Relaxed surfaces of TiSnPt6 (R-3m)

Miller indices refer to the conventional cell with roughly a = 5.6 Å, c = 27.6 Å. A slab's termination, or an adsorbate's site, needn't be the most stable one. Unless it was free, the lattice is the bulk crystal's, which may come from another functional.

A (0001) slab (12 Pt, 2 Sn and 2 Ti atoms), relaxed in RPBE:
16
Lattice="5.7127 0 0 -2.8563 4.9473 0 0 0 21.5701" pbc="T T F"
Sn 0 0 7.159
Pt 2.856 0.051 7.42
Pt 1.473 2.448 7.42
Pt 4.24 2.448 7.42
Pt 0 1.647 9.677
Ti 2.856 1.649 9.673
Pt -1.43 4.124 9.677
Pt 1.43 4.124 9.677
Ti 0 0 11.897
Pt 2.856 0.002 11.893
Pt 1.43 2.473 11.893
Pt 4.283 2.473 11.893
Pt 0 1.598 14.15
Pt -1.473 4.148 14.15
Pt 1.473 4.148 14.15
Sn 2.856 1.649 14.411

A (0001) slab with H added as an adsorbate (1 H, 36 Pt, 6 Sn and 6 Ti atoms), relaxed in RPBE with the first 24 atoms held:
49
Lattice="0 9.8947 0 -8.569 4.9473 0 0 0 21.5701" pbc="T T F"
Sn 0 0 5.909
Sn -2.856 4.947 5.909
Sn -5.713 9.895 5.909
Pt -4.24 2.448 6.17
Pt -1.473 2.448 6.17
Pt -5.713 4.999 6.17
Pt 0 4.999 6.17
Pt -7.097 7.395 6.17
Pt -4.329 7.395 6.17
Pt -1.384 7.395 6.17
Pt -2.856 9.946 6.17
Pt -7.185 12.343 6.17
Ti -2.856 1.649 8.423
Pt 0 1.647 8.427
Pt -7.142 4.124 8.427
Pt -4.283 4.124 8.427
Pt -1.43 4.124 8.427
Ti -5.713 6.596 8.423
Pt -2.856 6.595 8.427
Ti 0 6.596 8.423
Pt -7.139 9.071 8.427
Pt -4.286 9.071 8.427
Pt -1.427 9.071 8.427
Pt -5.713 11.542 8.427
Ti 0 0 10.643
Pt -4.278 2.478 10.648
Pt -1.434 2.478 10.648
Ti -2.856 4.947 10.634
Pt -5.706 4.951 10.648
Pt -0.006 4.951 10.648
Pt -7.147 7.425 10.642
Pt -4.284 7.414 10.648
Pt -1.428 7.414 10.648
Ti -5.713 9.895 10.643
Pt -2.856 9.887 10.642
Pt -7.134 12.372 10.642
Pt -0.011 1.597 12.903
Pt -7.181 4.158 12.903
Pt -7.101 9.105 12.903
Pt -4.335 9.087 12.903
Pt -1.378 9.087 12.903
Pt -5.702 11.492 12.903
Pt -4.256 4.139 12.954
Pt -1.456 4.139 12.954
Pt -2.856 6.564 12.954
Sn -5.741 6.613 13.116
Sn -2.856 11.511 13.116
Sn -8.541 11.56 13.116
H -2.856 4.947 13.914

A (0001) slab with H added as an adsorbate (1 H, 36 Pt, 6 Sn and 6 Ti atoms), relaxed in RPBE with the first 24 atoms held:
49
Lattice="0 9.8947 0 -8.569 4.9473 0 0 0 21.5701" pbc="T T F"
Sn 0 0 5.909
Sn -2.856 4.947 5.909
Sn -5.713 9.895 5.909
Pt -4.24 2.448 6.17
Pt -1.473 2.448 6.17
Pt -5.713 4.999 6.17
Pt 0 4.999 6.17
Pt -7.097 7.395 6.17
Pt -4.329 7.395 6.17
Pt -1.384 7.395 6.17
Pt -2.856 9.946 6.17
Pt -7.185 12.343 6.17
Ti -2.856 1.649 8.423
Pt 0 1.647 8.427
Pt -7.142 4.124 8.427
Pt -4.283 4.124 8.427
Pt -1.43 4.124 8.427
Ti -5.713 6.596 8.423
Pt -2.856 6.595 8.427
Ti 0 6.596 8.423
Pt -7.139 9.071 8.427
Pt -4.286 9.071 8.427
Pt -1.427 9.071 8.427
Pt -5.713 11.542 8.427
Ti -0.006 0.004 10.631
Pt -1.436 2.48 10.638
Ti -2.85 4.951 10.631
Pt -7.142 7.411 10.638
Pt -4.283 7.411 10.638
Pt -1.42 7.427 10.638
Pt -8.56 9.898 10.638
Ti -5.713 9.887 10.631
Pt -2.865 9.898 10.638
Pt -4.286 2.474 10.663
Pt -5.713 4.946 10.663
Pt -7.14 12.369 10.663
Pt -0.006 1.603 12.887
Pt -1.465 4.151 12.887
Pt -2.851 6.55 12.887
Pt -7.098 9.088 12.887
Pt -4.328 9.088 12.887
Pt -1.391 9.098 12.887
Pt -7.228 4.173 12.984
Pt -4.198 4.173 12.984
Pt -5.713 11.443 12.984
Sn -2.842 1.641 13.144
Sn -5.713 6.613 13.144
Sn -0.015 6.588 13.144
H -5.713 3.298 13.538

A (0001) slab with H added as an adsorbate (1 H, 36 Pt, 6 Sn and 6 Ti atoms), relaxed in RPBE with the first 24 atoms held:
49
Lattice="0 9.8947 0 -8.569 4.9473 0 0 0 21.5701" pbc="T T F"
Sn 0 0 5.909
Sn -2.856 4.947 5.909
Sn -5.713 9.895 5.909
Pt -4.24 2.448 6.17
Pt -1.473 2.448 6.17
Pt -5.713 4.999 6.17
Pt 0 4.999 6.17
Pt -7.097 7.395 6.17
Pt -4.329 7.395 6.17
Pt -1.384 7.395 6.17
Pt -2.856 9.946 6.17
Pt -7.185 12.343 6.17
Ti -2.856 1.649 8.423
Pt 0 1.647 8.427
Pt -7.142 4.124 8.427
Pt -4.283 4.124 8.427
Pt -1.43 4.124 8.427
Ti -5.713 6.596 8.423
Pt -2.856 6.595 8.427
Ti 0 6.596 8.423
Pt -7.139 9.071 8.427
Pt -4.286 9.071 8.427
Pt -1.427 9.071 8.427
Pt -5.713 11.542 8.427
Ti -8.56 4.945 10.646
Pt -5.706 4.948 10.647
Ti -2.857 4.947 10.623
Pt -4.29 7.435 10.645
Pt -1.427 7.411 10.636
Ti -5.706 9.888 10.644
Pt -2.831 9.898 10.641
Pt -7.139 12.363 10.64
Pt -4.285 12.354 10.633
Pt -1.442 2.509 10.672
Pt -0.016 4.944 10.668
Pt -7.162 7.421 10.653
Pt -0.015 1.575 12.911
Pt -4.212 4.113 12.884
Pt -7.149 4.154 12.907
Pt -2.872 6.531 12.88
Pt -1.349 9.046 12.904
Pt -7.066 9.083 12.909
Pt -4.301 9.091 12.905
Pt -5.694 11.483 12.903
Pt -1.42 4.145 13.025
Sn -5.715 6.592 13.131
Sn -8.523 11.542 13.112
Sn -2.836 11.501 13.122
H -1.862 4.437 14.519

A (0001) slab with CO added as an adsorbate (1 C, 1 O, 36 Pt, 6 Sn and 6 Ti atoms), relaxed in RPBE with the first 24 atoms held:
50
Lattice="0 9.8947 0 -8.569 4.9473 0 0 0 21.5701" pbc="T T F"
Sn 0 0 5.909
Sn -2.856 4.947 5.909
Sn -5.713 9.895 5.909
Pt -4.24 2.448 6.17
Pt -1.473 2.448 6.17
Pt -5.713 4.999 6.17
Pt 0 4.999 6.17
Pt -7.097 7.395 6.17
Pt -4.329 7.395 6.17
Pt -1.384 7.395 6.17
Pt -2.856 9.946 6.17
Pt -7.185 12.343 6.17
Ti -2.856 1.649 8.423
Pt 0 1.647 8.427
Pt -7.142 4.124 8.427
Pt -4.283 4.124 8.427
Pt -1.43 4.124 8.427
Ti -5.713 6.596 8.423
Pt -2.856 6.595 8.427
Ti 0 6.596 8.423
Pt -7.139 9.071 8.427
Pt -4.286 9.071 8.427
Pt -1.427 9.071 8.427
Pt -5.713 11.542 8.427
Ti 0 0 10.592
Pt -1.428 2.455 10.648
Ti -2.857 4.948 10.631
Pt -5.728 4.956 10.648
Pt -7.141 7.403 10.648
Pt -1.412 7.43 10.648
Ti -5.714 9.895 10.631
Pt -2.84 9.904 10.648
Pt -7.156 12.377 10.648
Pt -4.3 2.483 10.656
Pt -0.001 4.928 10.656
Pt -4.268 7.431 10.656
Pt -1.502 4.097 12.913
Pt -4.27 4.2 12.914
Pt -2.797 6.545 12.914
Pt -7.067 9.044 12.914
Pt -4.299 9.147 12.913
Pt -5.772 11.492 12.914
Pt 0 1.604 12.972
Pt -7.18 4.145 12.972
Pt -1.389 9.092 12.972
Sn -2.95 1.703 13.108
Sn 0 6.488 13.108
Sn -5.618 6.65 13.109
C 0 0 14.368
O -8.567 4.946 15.561

A (0001) slab with CO added as an adsorbate (1 C, 1 O, 36 Pt, 6 Sn and 6 Ti atoms), relaxed in RPBE with the first 24 atoms held:
50
Lattice="0 9.8947 0 -8.569 4.9473 0 0 0 21.5701" pbc="T T F"
Sn 0 0 5.909
Sn -2.856 4.947 5.909
Sn -5.713 9.895 5.909
Pt -4.24 2.448 6.17
Pt -1.473 2.448 6.17
Pt -5.713 4.999 6.17
Pt 0 4.999 6.17
Pt -7.097 7.395 6.17
Pt -4.329 7.395 6.17
Pt -1.384 7.395 6.17
Pt -2.856 9.946 6.17
Pt -7.185 12.343 6.17
Ti -2.856 1.649 8.423
Pt 0 1.647 8.427
Pt -7.142 4.124 8.427
Pt -4.283 4.124 8.427
Pt -1.43 4.124 8.427
Ti -5.713 6.596 8.423
Pt -2.856 6.595 8.427
Ti 0 6.596 8.423
Pt -7.139 9.071 8.427
Pt -4.286 9.071 8.427
Pt -1.427 9.071 8.427
Pt -5.713 11.542 8.427
Ti -0.004 0.018 10.636
Pt -4.28 2.489 10.648
Pt -1.426 2.483 10.647
Pt -5.729 4.957 10.618
Ti -2.856 4.957 10.588
Pt -7.123 7.447 10.63
Pt -8.559 9.907 10.618
Ti -5.708 9.912 10.64
Pt -2.862 9.881 10.641
Pt -7.157 12.39 10.631
Pt -4.246 7.376 10.735
Pt -1.476 7.382 10.741
Pt -0.017 1.675 12.901
Pt -7.173 4.221 12.899
Pt -1.481 4.237 12.851
Pt -4.24 4.259 12.852
Pt -7.115 9.176 12.9
Pt -4.348 9.17 12.907
Pt -1.368 9.186 12.903
Pt -5.683 11.57 12.901
Sn -2.858 1.715 13.12
Sn -5.791 6.682 13.08
Sn -8.483 11.628 13.08
Pt -2.833 6.736 13.239
C -2.866 6.638 15.102
O -2.875 6.594 16.259
